Relaxed surfaces of Zr2TiC3 (P-3m1)

Miller indices refer to the conventional cell with roughly a = 3.3 Å, c = 7.9 Å. A slab's termination, or an adsorbate's site, needn't be the most stable one. Unless it was free, the lattice is the bulk crystal's, which may come from another functional.

A (10-12) slab with H added as an adsorbate (C24HTi8Zr16), relaxed in RPBE with the first 24 atoms held:
49
Lattice="6.5415 0 0 0 9.7793 0 0 0 22.0473" pbc="T T F"
C 0 3.252 6.239
C 3.271 3.252 6.239
Zr 1.635 1.562 6.317
Zr 4.906 1.562 6.317
C 0 9.641 6.302
C 3.271 9.641 6.302
Zr 1.635 4.939 6.379
Zr 4.906 4.939 6.379
C 0 6.593 6.389
C 3.271 6.593 6.389
Ti 1.635 8.093 6.522
Ti 4.906 8.093 6.522
C 1.635 1.607 8.581
C 4.906 1.607 8.581
Zr 0 3.28 8.617
Zr 3.271 3.28 8.617
C 1.635 4.948 8.649
C 4.906 4.948 8.649
C 1.635 8.038 8.616
C 4.906 8.038 8.616
Zr 0 9.718 8.631
Zr 3.271 9.718 8.631
Ti 0 6.483 8.665
Ti 3.271 6.483 8.665
Zr 1.635 1.632 10.908
Zr 4.906 1.64 10.939
C 0 3.314 10.938
C 3.271 3.314 10.938
Ti 1.635 4.882 10.861
Ti 4.906 4.876 10.882
C 0.001 6.406 10.898
C 3.269 6.406 10.898
Zr 1.635 8.063 10.917
Zr 4.906 8.07 10.925
C 3.274 9.748 10.98
C 6.539 9.748 10.98
Ti 0.05 3.294 13.002
Ti 3.221 3.294 13.002
C 1.635 1.72 13.238
C 1.635 4.765 13.155
C 4.906 4.78 13.152
Zr 3.276 6.415 13.163
Zr 6.536 6.415 13.163
Zr 0.025 9.753 13.216
Zr 3.246 9.753 13.216
C 4.906 1.716 13.289
C 1.635 8.103 13.302
C 4.906 8.098 13.308
H 4.906 1.806 14.411
